Relaxed structures from a DFT study of gaseous ZnMe(OMe); name: methoxo(methyl)zinc

They can include metastable forms and fragments. An ion may have rearranged or come apart. Learned potentials proposed many of the starting structures.

The neutral form of ZnMe(OMe) (2 C, 6 H, 1 O and 1 Zn atoms, singlet), relaxed in ωB97X-D3(BJ):
10
pbc="F F F"
Zn -0.185 -0.039 -0.607
C 0.661 -0.016 -2.333
H -0.056 -0.275 -3.115
H 1.482 -0.735 -2.374
H 1.064 0.974 -2.556
C -0.569 0.022 2.231
O -1.08 -0.075 0.928
H 0.137 -0.787 2.469
H -0.055 0.977 2.412
H -1.398 -0.045 2.946

The cation of ZnMe(OMe) (2 C, 6 H, 1 O and 1 Zn atoms, charge +1, doublet), relaxed in ωB97X-D3(BJ):
10
pbc="F F F"
Zn -0.022 0.223 -0.688
C 0.658 -0.081 -2.449
H -0.105 -0.586 -3.041
H 1.551 -0.703 -2.387
H 0.904 0.879 -2.903
C -0.555 -0.006 2.315
O -0.748 0.575 1.097
H 0.136 -0.849 2.33
H -0.259 0.807 3.012
H -1.56 -0.26 2.715

The anion of ZnMe(OMe) (2 C, 6 H, 1 O and 1 Zn atoms, charge -1, doublet), relaxed in ωB97X-D3(BJ):
10
pbc="F F F"
Zn 0.848 -0.085 -0.205
C 1.075 0.323 -2.177
H 0.462 -0.363 -2.775
H 2.116 0.226 -2.498
H 0.74 1.347 -2.389
C -1.046 -0.295 2.033
O -0.82 -0.039 0.693
H -0.132 -0.565 2.593
H -1.484 0.58 2.551
H -1.76 -1.129 2.176
